Relaxed surfaces of K2Pb2Te3 (C2/c)

Miller indices refer to the conventional cell with roughly a = 14.0 Å, b = 9.9 Å, c = 8.5 Å, beta = 104.6°. A slab's termination, or an adsorbate's site, needn't be the most stable one. Unless it was free, the lattice is the bulk crystal's, which may come from another functional.

A (20-1) slab with C added as an adsorbate (1 C, 8 K, 8 Pb and 12 Te atoms, net moment 1.5 μB), relaxed in RPBE with the first 19 atoms held:
29
Lattice="10.158 0 0 -5.079 9.6424 0 0 0 26.0602" pbc="T T F"
K 7.007 2.778 6.629
Te 3.915 0.997 6.688
Te -0.286 4.909 7.05
Pb 0.738 8.253 7.274
Pb 0.809 2.02 7.555
Te 3.661 9.355 7.663
K -3.225 7.553 7.768
K 2.869 5.891 9.618
Pb 4.324 1.648 9.736
Te 6.109 4.433 9.718
Pb -0.989 4.904 10.108
Te -0.241 8.058 10.222
Te 1.364 2.399 10.571
K 8.092 0.756 10.986
K -3.013 8.886 12.574
Te 3.715 7.243 12.989
Te 5.32 1.584 13.339
Pb 6.068 4.738 13.452
Pb 0.755 7.995 13.825
Te -1.03 5.199 13.773
K 2.266 3.862 13.944
C -3.886 8.935 15.547
K 8.329 2.155 15.687
Pb 4.352 7.605 15.985
Pb 4.657 1.615 16.374
Te 1.498 1.085 16.555
Te 5.501 4.666 16.57
K -1.904 6.982 16.829
Te 1.322 8.673 16.836

A (20-1) slab with C added as an adsorbate (1 C, 8 K, 8 Pb and 12 Te atoms), relaxed in RPBE with the first 19 atoms held:
29
Lattice="10.158 0 0 -5.079 9.6424 0 0 0 26.0602" pbc="T T F"
K 7.007 2.778 6.629
Te 3.915 0.997 6.688
Te -0.286 4.909 7.05
Pb 0.738 8.253 7.274
Pb 0.809 2.02 7.555
Te 3.661 9.355 7.663
K -3.225 7.553 7.768
K 2.869 5.891 9.618
Pb 4.324 1.648 9.736
Te 6.109 4.433 9.718
Pb -0.989 4.904 10.108
Te -0.241 8.058 10.222
Te 1.364 2.399 10.571
K 8.092 0.756 10.986
K -3.013 8.886 12.574
Te 3.715 7.243 12.989
Te 5.32 1.584 13.339
Pb 6.068 4.738 13.452
Pb 0.755 7.995 13.825
Te -1.043 5.147 13.804
K 2.35 4.048 14.161
C -3.324 9.347 15.776
Pb 4.562 7.846 15.916
K 7.507 2.152 16.149
Pb 4.01 0.896 16.151
Te 0.781 1.447 16.304
Te 5.241 4.908 16.506
K -1.904 6.664 16.86
Te 1.11 8.438 16.876

A (20-1) slab with C added as an adsorbate (1 C, 8 K, 8 Pb and 12 Te atoms), relaxed in RPBE with the first 19 atoms held:
29
Lattice="10.158 0 0 -5.079 9.6424 0 0 0 26.0602" pbc="T T F"
K 7.007 2.778 6.629
Te 3.915 0.997 6.688
Te -0.286 4.909 7.05
Pb 0.738 8.253 7.274
Pb 0.809 2.02 7.555
Te 3.661 9.355 7.663
K -3.225 7.553 7.768
K 2.869 5.891 9.618
Pb 4.324 1.648 9.736
Te 6.109 4.433 9.718
Pb -0.989 4.904 10.108
Te -0.241 8.058 10.222
Te 1.364 2.399 10.571
K 8.092 0.756 10.986
K -3.013 8.886 12.574
Te 3.715 7.243 12.989
Te 5.32 1.584 13.339
Pb 6.068 4.738 13.452
Pb 0.755 7.995 13.825
Te -1.127 5.208 13.861
K 2.134 3.93 14.067
C 2.793 7.126 14.856
Te 1.075 0.154 15.87
K 8.136 2.071 15.881
Pb 4.006 1.485 16.214
Te 5.268 4.693 16.483
Pb 4.002 7.587 16.849
K -2.091 6.932 16.911
Te 0.858 8.955 16.972

A (20-1) slab (8 K, 8 Pb and 12 Te atoms), relaxed in RPBE with the first 19 atoms held:
28
Lattice="10.158 0 0 -5.079 9.6424 0 0 0 26.0602" pbc="T T F"
K 7.007 2.778 6.629
Te 3.915 0.997 6.688
Te -0.286 4.909 7.05
Pb 0.738 8.253 7.274
Pb 0.809 2.02 7.555
Te 3.661 9.355 7.663
K -3.225 7.553 7.768
K 2.869 5.891 9.618
Pb 4.324 1.648 9.736
Te 6.109 4.433 9.718
Pb -0.989 4.904 10.108
Te -0.241 8.058 10.222
Te 1.364 2.399 10.571
K 8.092 0.756 10.986
K -3.013 8.886 12.574
Te 3.715 7.243 12.989
Te 5.32 1.584 13.339
Pb 6.068 4.738 13.452
Pb 0.755 7.995 13.825
Te -1.032 5.208 13.843
K 2.208 3.747 13.955
K 8.297 2.09 15.794
Te 1.421 0.291 15.902
Pb 4.27 7.626 16.004
Pb 4.344 1.388 16.285
Te 5.363 4.737 16.51
K -1.927 6.862 16.93
Te 1.165 8.647 16.871

A (021) slab (12 K, 12 Pb and 18 Te atoms), relaxed in r2SCAN+rVV10:
42
Lattice="10.5908 0 0 4.3785 12.2636 0 0 0 27.5856" pbc="T T F"
Pb 9.142 4.137 8.151
K 11.912 8.533 8.222
Pb 5.814 1.615 8.639
Te 6.413 5.051 8.727
Te 9.611 10.886 9.23
K 5.884 11.911 9.296
Te 8.852 1.555 9.738
Te 4.254 8.856 9.927
Te 10.883 5.755 10.005
K 7.854 7.874 10.062
Pb 3.776 5.674 10.297
Te 3.627 2.365 10.525
Pb 11.062 2.812 11.508
K 12.407 11.037 11.593
K 6.87 3.513 12.02
Pb 8.462 11.717 12.07
Pb 5.011 8.902 12.85
Te 5.419 12.22 12.859
Te 4.382 5.751 13.348
K 11.211 6.886 13.291
Te 8.219 8.806 13.46
Te 5.996 0.735 14.125
Te 9.833 3.791 14.238
K 3.004 2.655 14.295
Pb 9.204 0.64 14.735
Te 13.175 9.585 14.726
Pb 10.132 10.087 15.515
K 7.345 6.028 15.565
K 6.187 10.768 15.993
Pb 3.153 6.729 16.077
Te 10.589 7.177 17.061
Pb 10.439 3.868 17.288
K 6.361 1.667 17.524
Te 3.332 3.786 17.581
Te 9.961 0.685 17.658
Te 5.363 7.986 17.848
K 12.71 9.894 18.29
Te 8.983 10.919 18.355
Te 7.802 4.49 18.858
Pb 8.401 7.926 18.946
K 2.303 1.008 19.364
Pb 5.073 5.405 19.435

A (010) slab (12 K, 12 Pb and 18 Te atoms), relaxed in r2SCAN+rVV10:
42
Lattice="8.3581 0 0 3.4338 13.3116 0 0 0 29.7622" pbc="T T F"
Te 2.09 0 7.836
Pb 8.898 2.462 8.298
Pb 7.073 10.85 8.298
Te 2.698 4.377 9.086
Te 4.915 8.934 9.086
K 5.892 5.535 9.675
K 10.079 7.777 9.675
K 4.177 1.238 10.34
K 3.436 12.073 10.34
Te 7.529 2.265 11
Te 8.442 11.047 11
Pb 1.605 4.297 11.857
Pb 6.008 9.014 11.857
Te 7.985 6.656 12.278
Te 3.806 6.656 12.766
Pb 5.798 4.298 13.167
Pb 10.173 9.014 13.167
Te 3.384 2.229 13.724
Te 4.229 11.083 13.724
K 8.387 1.167 14.341
K 7.584 12.145 14.341
K 1.688 5.489 15.422
K 5.924 7.822 15.422
Te 6.691 4.427 16.038
Te 9.28 8.885 16.038
Pb 4.277 2.358 16.595
Pb 3.336 10.953 16.595
Te 6.269 0 16.996
Te 2.09 0 17.484
Pb 8.47 2.359 17.905
Pb 7.501 10.953 17.905
Te 2.546 4.391 18.762
Te 5.067 8.921 18.762
K 5.898 5.418 19.423
K 10.073 7.894 19.423
K 4.183 1.121 20.087
K 3.43 12.19 20.087
Te 7.377 2.279 20.676
Te 8.594 11.033 20.676
Pb 1.177 4.194 21.464
Pb 6.436 9.118 21.464
Te 7.985 6.656 21.926

A (11-1) slab (8 K, 8 Pb and 12 Te atoms), relaxed in r2SCAN+rVV10:
28
Lattice="8.4266 0 0 1.0842 10.5352 0 0 0 27.2853" pbc="T T F"
Pb 4.815 9.634 7.89
Te 5.447 6.67 8.533
Te 5.801 1.018 8.896
K 3.133 3.471 9.104
Pb 6.842 4.285 9.632
K 8.35 8.409 9.648
Te 2.852 10.387 9.978
Te 0.913 5.259 11.242
Pb 4.214 0.771 11.644
K 3.938 7.38 11.552
K 8.066 1.57 12.027
Te 5.219 3.84 12.152
Te 7.197 9.166 12.907
Pb 7.132 6.126 13.401
Pb 2.379 4.409 13.885
Te 2.314 1.369 14.378
Te 4.292 6.695 15.133
K 1.444 8.965 15.258
Pb 5.297 9.764 15.642
K 5.572 3.155 15.734
Te 8.597 5.276 16.043
Te 6.658 0.149 17.307
K 1.16 2.126 17.637
Pb 2.669 6.25 17.653
K 6.378 7.064 18.181
Te 3.71 9.518 18.39
Te 4.064 3.865 18.752
Pb 4.695 0.901 19.395

A (201) slab (12 K, 12 Pb and 18 Te atoms), relaxed in r2SCAN+rVV10 with the first 16 atoms held:
42
Lattice="9.7491 0 0 -4.8745 12.075 0 0 0 28.8679" pbc="T T F"
Pb 5.616 8.82 11.874
K 6.88 2.28 12.387
Te 4.664 11.946 12.627
K 2.006 9.537 12.866
Pb 0.742 2.996 13.379
Te 1.249 6.182 13.678
Te 3.625 2.148 13.879
Pb 4.133 5.334 14.177
K -2.006 10.868 14.691
Te 5.085 8.459 14.93
K -2.006 6.05 15.17
Pb 4.133 11.584 15.683
Te 8.5 2.695 15.982
Te 1.249 10.736 16.182
Pb 5.616 1.847 16.481
K 2.006 7.381 16.994
Te -0.317 6.777 7.93
K 7.384 3.931 8.304
K -3.28 8.316 8.409
Pb 0.537 9.709 8.701
Te 6.112 0.907 9.311
Pb 8.897 0.161 9.64
Te 3.317 9.039 9.598
K 2.657 5.695 10.001
Te 0.272 3.253 10.328
K 2.911 0.922 10.714
Pb -0.771 6.308 10.908
Te 5.977 5.683 11.222
Te -1.19 9.641 11.245
Te 4.699 5.043 17.253
K 2.085 2.688 17.365
Pb 5.706 8.319 17.982
Te -3.241 11.369 17.986
Te -1.168 7.357 18.274
Pb -0.387 10.762 18.834
K 7.657 4.114 19.078
Te 5.318 1.536 19.553
K 3.387 11.673 19.641
Pb 3.948 5.193 20.21
Te 3.091 8.186 20.166
Te 1.174 4.25 20.336
Pb 0.39 7.07 20.87

A (310) slab (12 K, 12 Pb and 18 Te atoms), relaxed in r2SCAN+rVV10 with the first 14 atoms held:
42
Lattice="8.3581 0 0 1.7169 16.067 0 0 0 27.302" pbc="T T F"
K 2.515 3.972 11.827
Pb 4.076 11.661 11.819
Pb 6.745 6.415 12.059
Te 5.059 9.058 13.06
Te 5.761 3.769 13.207
K 6.694 0.321 13.489
Te 6.269 13.502 13.564
Te 2.09 13.118 13.738
K 8.305 10.231 13.813
Te 0.88 6.784 14.095
Te 1.582 1.495 14.242
Pb 8.255 4.138 15.243
K 4.126 6.58 15.474
Pb 4.282 14.959 15.483
Pb 2.718 4.664 8.006
Pb 6.772 15.674 8.113
K 2.373 13.141 8.169
Te 3.275 1.824 9.163
Te 5.652 13.062 9.165
Te 4.704 6.332 9.452
K 6.616 9.293 9.479
Te 8.808 5.751 9.624
K 6.484 3.138 9.797
Te 9.147 15.74 9.992
Te 1.531 10.422 10.206
Pb 2.532 7.686 11.23
Pb 8.228 13.079 11.207
K 4.064 15.503 11.47
K 4.294 11.116 15.832
Pb 4.109 2.867 16.072
Pb 8.489 13.541 16.095
Te 5.11 0.131 17.096
Te 7.569 10.879 17.31
K 8.515 7.414 17.505
Te 6.191 4.802 17.678
K 8.383 1.26 17.823
Te 1.937 4.221 17.849
Te 3.366 8.728 18.139
Te 2.706 13.558 18.137
K 5.985 13.479 19.133
Pb 1.586 10.946 19.189
Pb 3.923 5.889 19.296

A (111) slab (8 K, 8 Pb and 12 Te atoms), relaxed in r2SCAN+rVV10 with the first 12 atoms held:
28
Lattice="8.4266 0 0 3.9366 12.2232 0 0 0 25.117" pbc="T T F"
Pb 6.152 9.161 10.772
Pb 2.333 4.679 10.911
Te 4.131 1.989 11.089
Te 9.007 7.502 11.356
K 6.75 4.38 11.605
K 9.217 11.019 12.072
K 0.978 0.596 13.045
K 3.445 7.235 13.512
Te 9.615 4.113 13.761
Te 6.064 9.625 14.028
Pb 7.862 6.936 14.206
Pb 4.042 2.454 14.345
K 7.655 6.734 8.109
K 6.241 1.119 8.451
Te 7.984 10.432 8.487
Te 8.837 3.509 8.889
Pb 2.178 0.784 9.053
Pb 10.746 8.777 9.169
Te 4.674 6.684 9.882
Te 3.767 11.24 10.245
Te 6.428 0.375 14.872
Te 5.521 4.931 15.235
Pb 7.876 2.837 15.948
Pb 8.017 10.831 16.064
Te 9.784 8.105 16.228
Te 2.211 1.183 16.63
K 3.954 10.496 16.666
K 2.54 4.88 17.008

A (101) slab (16 K, 16 Pb and 24 Te atoms), relaxed in r2SCAN+rVV10 with the first 28 atoms held:
56
Lattice="9.7491 0 0 0 17.7833 0 0 0 29.4899" pbc="T T F"
K 7.743 7.578 12.325
K 6.88 16.47 12.325
Te 1.249 2.79 12.561
Te 3.625 11.682 12.561
Pb 4.133 8.527 13.098
Pb 0.742 17.419 13.098
Te 5.085 5.313 13.181
Te 9.538 14.205 13.181
Pb 4.133 2.1 13.263
Pb 0.742 10.991 13.263
Te 1.249 7.837 13.8
Te 3.625 16.728 13.8
K 7.743 3.049 14.036
K 6.88 11.94 14.036
K 2.006 4.807 15.454
K 2.869 13.699 15.454
Te 8.5 0.019 15.69
Te 6.124 8.911 15.69
Pb 5.616 5.756 16.226
Pb 9.007 14.648 16.226
Te 4.664 2.542 16.309
Te 0.211 11.434 16.309
Pb 9.007 8.22 16.392
Pb 5.616 17.112 16.392
Te 8.5 5.066 16.928
Te 6.124 13.957 16.928
K 2.006 0.278 17.165
K 2.869 9.169 17.165
K 7.626 8.431 8.404
K 6.998 17.322 8.404
Te 8.575 5.487 9.71
Te 6.049 14.378 9.71
Pb 9.381 2.256 10.049
Te 4.606 8.027 9.999
Pb 5.243 11.147 10.049
Te 0.269 16.919 9.999
Pb 5.763 4.873 10.201
Pb 8.861 13.764 10.201
Te 6.535 1.823 10.957
K 2.021 5.874 11.016
Te 8.088 10.714 10.957
K 2.853 14.766 11.016
K 7.728 1.982 18.474
Te 3.214 6.033 18.533
K 6.896 10.873 18.474
Te 1.661 14.925 18.533
Pb 3.986 2.983 19.289
Pb 0.889 11.875 19.289
Pb 0.368 5.6 19.441
Pb 4.506 14.492 19.441
Te 9.48 8.72 19.491
Te 5.143 17.612 19.491
Te 1.174 2.369 19.78
Te 3.7 11.261 19.78
K 2.751 8.317 21.086
K 2.123 17.209 21.086

A (100) slab (8 K, 8 Pb and 12 Te atoms), relaxed in r2SCAN+rVV10:
28
Lattice="8.3581 0 0 0 9.7491 0 0 0 28.8716" pbc="T T F"
Te 6.017 5.189 7.884
K 4.236 2.217 8.936
K 8.053 8.032 9.019
Pb 8.176 4.307 9.844
Te 3.193 8.748 10.047
Te 7.296 1.508 10.338
Pb 4.426 5.859 10.319
Te 2.692 3.657 11.97
Pb 1.643 0.827 12.093
Te 6.97 6.064 12.099
Pb 5.729 9.091 12.073
K 5.822 2.921 13.365
K 1.749 6.876 13.365
Te 3.843 9.638 14.384
Te 7.949 0.111 14.488
K 1.684 2.873 15.507
K 5.97 6.828 15.506
Pb 6.063 0.658 16.798
Te 4.822 3.685 16.773
Pb 1.791 8.922 16.779
Te 0.742 6.092 16.901
Te 4.496 8.241 18.533
Pb 7.366 3.89 18.553
Te 0.24 1.001 18.824
Pb 3.616 5.442 19.028
K 3.739 1.717 19.852
K 7.556 7.532 19.936
Te 5.775 4.56 20.987

A (10-1) slab (12 K, 12 Pb and 18 Te atoms), relaxed in r2SCAN+rVV10:
42
Lattice="9.7491 0 0 0 14.1932 0 0 0 27.3184" pbc="T T F"
Te 4.675 2.529 7.621
Pb 0.341 12.14 8.944
K 7.728 4.105 8.964
Pb 4.094 5.106 9.1
Te 8.442 0.426 9.63
Te 3.084 12.807 9.691
K 1.802 2.003 9.825
Te 1.156 5.515 9.871
Te 6.039 7.828 9.97
Pb 5.321 1.004 10.054
K 6.259 11.464 10.313
K 2.725 9.024 10.365
Pb 8.88 7.695 10.984
Te 5.146 3.732 11.645
Te 9.487 10.742 11.615
Pb 8.908 13.711 12.551
Pb 5.538 6.676 12.821
K 2.723 12.576 13.08
K 1.978 5.348 13.269
Te 1.315 1.877 13.429
Te 6.072 13.728 13.534
Te 3.677 9.164 13.785
Te 8.434 6.823 13.889
K 7.771 3.352 14.049
K 7.026 10.317 14.238
Pb 4.211 2.023 14.497
Pb 0.841 9.182 14.767
Te 4.603 4.967 15.674
Te 0.262 12.15 15.703
Pb 0.869 1.004 16.335
K 3.49 11.429 17.005
K 7.024 13.868 16.954
Te 3.71 0.871 17.348
Pb 4.428 7.696 17.264
Te 8.593 3.184 17.448
K 7.947 6.697 17.494
Te 6.665 10.086 17.628
Te 1.307 8.273 17.689
Pb 5.655 3.594 18.219
K 2.021 4.595 18.354
Pb 9.409 10.753 18.374
Te 5.074 6.17 19.697

A (001) slab (8 K, 8 Pb and 12 Te atoms), relaxed in r2SCAN+rVV10 with the first 12 atoms held:
28
Lattice="8.4266 0 0 -2.7871 7.9524 0 0 0 31.2847" pbc="T T F"
Pb 2.216 3.495 12.083
Te 0.789 0.972 13.022
Te 5.07 2.638 13.619
Te 2.127 5.999 14.216
Pb 6.823 0.228 15.155
K -0.491 3.865 15.412
K 2.813 0.464 15.873
Pb 3.925 4.101 16.13
Te 5.834 6.283 17.069
Te 5.678 1.691 17.666
Te 1.533 3.357 18.262
Pb 0.106 0.834 19.202
Pb 2.422 5.061 8.307
K 0.96 1.226 8.624
Te 3.788 7.414 9.448
Te 3.906 2.786 9.542
Te -0.041 4.646 10.05
Pb 6.789 2.079 11.134
K 0.974 7.711 11.499
K 5.376 5.694 11.873
K 2.585 6.588 19.411
K -1.439 4.571 19.786
Pb 3.959 2.25 20.15
Te -0.425 7.636 21.235
Te 6.842 1.543 21.743
Te 4.173 4.868 21.837
K 1.362 3.104 22.661
Pb 5.539 7.221 22.977

A (201) slab (12 K, 12 Pb and 18 Te atoms), relaxed in r2SCAN+rVV10 with the first 22 atoms held:
42
Lattice="9.7491 0 0 -4.8745 12.075 0 0 0 31.2054" pbc="T T F"
Te 5.085 1.485 12.147
K 2.869 11.151 12.387
Pb 4.133 4.611 12.9
Te 3.625 7.797 13.199
Te 1.249 3.762 13.399
Pb 0.742 6.948 13.698
K 2.006 0.407 14.211
Te -0.211 10.073 14.451
K -2.869 7.664 14.691
Pb 5.616 1.124 15.204
Te 6.124 4.31 15.502
Te 8.5 0.275 15.703
Pb -0.742 3.461 16.002
K 2.869 8.996 16.515
Te 0.211 6.587 16.754
K 2.869 4.177 16.994
Pb -0.742 9.712 17.507
Te 3.625 0.823 17.806
Te 6.124 8.863 18.006
Pb -4.133 12.049 18.305
K 6.88 5.509 18.818
Te -0.211 3.1 19.058
K -2.102 5.511 8.425
Te 8.352 2.297 9.081
Pb 5.51 2.122 9.201
Te 4.458 4.942 9.75
K 1.865 2.348 10.213
Pb 5.302 8.04 10.66
Te -3.601 11.071 11.181
Te -1.663 7.182 11.428
Pb -0.836 10.268 11.447
K 7.726 3.75 12.152
K 6.898 0.835 19.053
Pb 0.836 6.392 19.758
Te 1.663 9.478 19.777
Te 3.601 5.589 20.024
Pb 4.447 8.62 20.545
K 3.009 2.237 20.993
Te -4.458 11.718 21.455
Pb -0.636 2.463 22.004
Te 6.272 2.288 22.125
K 2.102 11.149 22.78

A (310) slab (12 K, 12 Pb and 18 Te atoms), relaxed in r2SCAN+rVV10 with the first 18 atoms held:
42
Lattice="8.3581 0 0 1.7169 16.067 0 0 0 28.0673" pbc="T T F"
Pb 4.282 6.085 11.827
K 5.843 13.774 11.819
K 4.232 2.293 12.21
Pb 5.793 9.982 12.201
Pb 8.461 4.735 12.442
Te 6.776 7.378 13.442
Te 7.478 2.09 13.59
Te 7.985 11.822 13.946
K 1.77 14.709 13.872
Te 3.806 11.439 14.121
K 1.664 8.552 14.195
Te 2.597 5.104 14.478
Te 5.016 15.882 14.625
Pb 1.614 2.458 15.625
K 5.843 4.901 15.857
Pb 5.999 13.279 15.866
Pb 5.793 1.108 16.24
K 5.949 9.487 16.249
K 3.88 6.573 8.1
Pb 4.493 2.84 8.378
Pb 8.541 13.911 8.547
Te 5.055 0.194 9.617
Te 7.338 11.341 9.589
Te 6.406 4.782 9.737
Te 2.217 4.083 9.928
K 8.231 1.51 10.14
K 8.207 7.808 10.074
Te 2.407 14.186 10.486
Te 3.197 8.64 10.697
Pb 1.526 11.477 11.487
Pb 1.908 11.784 16.58
Te 8.595 14.621 17.37
Te 1.027 9.075 17.581
K 1.844 5.683 17.927
K 3.585 15.453 17.993
Te 7.858 3.11 18.139
Te 3.669 2.411 18.33
Te 5.02 7 18.45
Te 4.454 11.92 18.478
Pb 3.251 9.35 19.521
Pb 5.582 4.354 19.689
K 6.195 0.62 19.967

A (100) slab (8 K, 8 Pb and 12 Te atoms), relaxed in r2SCAN+rVV10:
28
Lattice="8.3581 0 0 0 9.7491 0 0 0 26.9175" pbc="T T F"
Pb 4.354 4.091 7.866
Pb 0.175 5.659 7.866
Te 4.84 1.348 8.016
Te 0.661 8.401 8.016
K 8.157 1.867 8.868
K 3.978 7.882 8.868
Te 2.144 4.584 10.011
Te 6.323 5.165 10.011
K 4.162 1.941 11.31
K 8.341 7.808 11.31
Pb 0.196 4.121 12.425
Pb 4.375 5.628 12.425
Te 7.448 1.291 12.537
Te 3.269 8.458 12.537
Te 2.627 3.584 14.381
Te 6.806 6.165 14.381
Pb 1.521 0.754 14.493
Pb 5.7 8.995 14.493
K 5.913 2.933 15.607
K 1.734 6.816 15.607
Te 7.931 0.291 16.906
Te 3.752 9.458 16.906
K 1.918 3.007 18.05
K 6.097 6.742 18.05
Te 5.235 3.527 18.901
Te 1.056 6.222 18.901
Pb 5.721 0.784 19.052
Pb 1.542 8.965 19.052

A (010) slab (20 K, 20 Pb and 30 Te atoms), relaxed in r2SCAN+rVV10 with the first 28 atoms held:
70
Lattice="8.3581 0 0 3.4338 13.3116 0 0 0 39.5113" pbc="T T F"
K 1.664 5.528 15.313
K 5.949 7.784 15.313
Te 6.776 4.356 16.069
Te 9.195 8.955 16.069
Pb 4.282 2.351 16.577
Pb 3.331 10.961 16.577
Te 6.269 0 17.108
Te 2.09 0 17.529
Pb 8.461 2.351 18.06
Pb 7.51 10.961 18.06
Te 2.597 4.356 18.568
Te 5.016 8.955 18.568
K 5.843 5.528 19.324
K 10.128 7.784 19.324
K 4.232 1.128 20.187
K 3.381 12.184 20.187
Te 7.478 2.3 20.944
Te 8.493 11.012 20.944
Pb 1.614 4.305 21.451
Pb 5.999 9.007 21.451
Te 7.985 6.656 21.982
Te 3.806 6.656 22.404
Pb 5.793 4.305 22.935
Pb 10.178 9.007 22.935
Te 3.299 2.3 23.442
Te 4.314 11.012 23.442
K 8.411 1.128 24.199
K 7.56 12.184 24.199
Te 2.09 0 7.829
Pb 8.888 2.458 8.292
Pb 7.083 10.854 8.292
Te 2.682 4.382 9.064
Te 4.931 8.93 9.064
K 5.885 5.53 9.682
K 10.086 7.782 9.682
K 4.18 1.234 10.324
K 3.433 12.077 10.324
Te 7.523 2.271 11.004
Te 8.448 11.041 11.004
Pb 1.6 4.282 11.836
Pb 6.013 9.029 11.836
Te 7.985 6.656 12.273
Te 3.806 6.656 12.735
Pb 5.806 4.284 13.189
Pb 10.165 9.027 13.189
Te 3.394 2.223 13.682
Te 4.219 11.088 13.682
K 8.388 1.172 14.376
K 7.583 12.14 14.376
K 1.687 5.484 25.135
K 5.926 7.827 25.135
Te 6.681 4.433 25.829
Te 9.29 8.879 25.829
Pb 4.269 2.372 26.322
Pb 3.344 10.94 26.322
Te 6.269 0 26.776
Te 2.09 0 27.238
Pb 8.475 2.374 27.676
Pb 7.496 10.938 27.676
Te 2.552 4.385 28.507
Te 5.061 8.926 28.507
K 5.895 5.422 29.187
K 10.076 7.89 29.187
K 4.19 1.126 29.829
K 3.423 12.185 29.829
Te 7.393 2.274 30.448
Te 8.578 11.037 30.448
Pb 1.187 4.198 31.22
Pb 6.426 9.114 31.22
Te 7.985 6.656 31.682

A (021) slab (20 K, 20 Pb and 30 Te atoms), relaxed in r2SCAN+rVV10 with the first 28 atoms held:
70
Lattice="10.5908 0 0 4.3785 12.2636 0 0 0 35.9369" pbc="T T F"
Te 5.909 0.744 14.074
Te 9.68 3.824 14.127
K 2.888 2.702 14.282
Pb 9.143 0.677 14.679
Te 13.185 9.605 14.656
Pb 10.218 10.097 15.497
K 7.355 6.135 15.63
K 5.998 10.675 16.131
Pb 3.135 6.713 16.265
Pb 10.422 3.869 17.082
Te 10.758 7.205 17.105
K 6.086 1.844 17.48
Te 9.885 0.722 17.634
Te 3.065 3.802 17.687
Te 5.046 8.012 18.25
Te 8.817 11.092 18.303
K 12.616 9.97 18.457
Te 7.944 4.609 18.832
Pb 8.28 7.945 18.855
Pb 4.977 5.102 19.672
K 2.114 1.14 19.806
K 11.347 5.679 20.307
Pb 8.485 1.717 20.44
Te 5.517 2.21 21.281
Pb 9.56 11.137 21.257
K 5.223 9.112 21.655
Te 9.023 7.99 21.81
Te 12.793 11.071 21.862
Pb 9.116 4.133 8.131
K 11.896 8.498 8.219
Pb 5.779 1.571 8.61
Te 6.386 5.044 8.688
Te 9.586 10.855 9.227
K 5.854 11.889 9.302
Te 8.824 1.537 9.71
Te 4.231 8.856 9.944
Te 10.841 5.743 10.006
K 7.84 7.83 10.126
Pb 3.783 5.64 10.298
Te 3.588 2.337 10.486
Pb 11.02 2.813 11.455
K 12.367 11.017 11.551
K 6.794 3.501 11.965
Pb 8.4 11.709 12.06
Pb 4.998 8.86 12.85
Te 5.388 12.24 12.915
Te 4.386 5.746 13.321
K 11.296 6.86 13.301
Te 8.285 8.816 13.545
Te 10.417 2.998 22.392
K 7.406 4.955 22.635
Te 3.726 6.069 22.616
Te 7.102 11.838 23.022
Pb 3.113 2.955 23.087
Pb 10.303 0.106 23.877
K 11.909 8.313 23.972
K 6.335 0.798 24.386
Pb 7.683 9.002 24.482
Te 4.524 9.478 25.451
Pb 4.328 6.174 25.639
K 10.863 3.985 25.811
Te 7.861 6.072 25.931
Te 3.88 2.959 25.993
Te 9.879 10.278 26.227
K 6.636 12.189 26.635
Te 9.116 0.96 26.71
Te 12.316 6.771 27.249
Pb 12.924 10.243 27.327
K 6.807 3.317 27.718
Pb 9.586 7.681 27.806

A (11-1) slab (12 K, 12 Pb and 18 Te atoms), relaxed in r2SCAN+rVV10 with the first 18 atoms held:
42
Lattice="8.4266 0 0 1.0842 10.5352 0 0 0 33.3943" pbc="T T F"
Te 7.151 9.349 12.838
Pb 7.062 6.107 13.396
Pb 2.449 4.428 13.889
Te 2.36 1.187 14.447
Te 4.208 6.739 15.038
K 1.343 8.901 15.243
Pb 5.353 9.604 15.521
K 5.513 3.183 15.784
Te 8.489 5.213 15.936
Te 6.661 0.231 17.459
K 1.21 2.261 17.611
Pb 2.455 6.376 17.873
K 6.465 7.078 18.151
Te 3.6 9.241 18.356
Te 4.364 4.257 18.947
Pb 4.275 1.016 19.505
Pb 9.172 9.872 19.998
Te 9.083 6.631 20.556
Pb 4.832 9.61 7.868
Te 5.497 6.628 8.563
Te 5.787 1.033 8.859
K 3.2 3.569 9.058
K 8.348 8.417 9.646
Pb 6.927 4.268 9.663
Te 2.814 10.367 9.877
Te 0.999 5.294 11.278
K 3.966 7.453 11.542
Pb 4.168 0.84 11.572
K 8.168 1.604 12.048
Te 5.299 3.806 12.182
Te 1.425 1.638 21.212
K 6.982 3.84 21.346
Pb 2.556 4.604 21.822
K 3.841 8.526 21.852
Te 5.725 0.15 22.116
Te 4.994 5.612 23.517
Pb 8.224 1.176 23.731
K 7.887 7.562 23.748
K 3.523 1.875 24.336
Te 0.937 4.411 24.535
Te 2.311 9.351 24.832
Pb 2.976 6.37 25.527
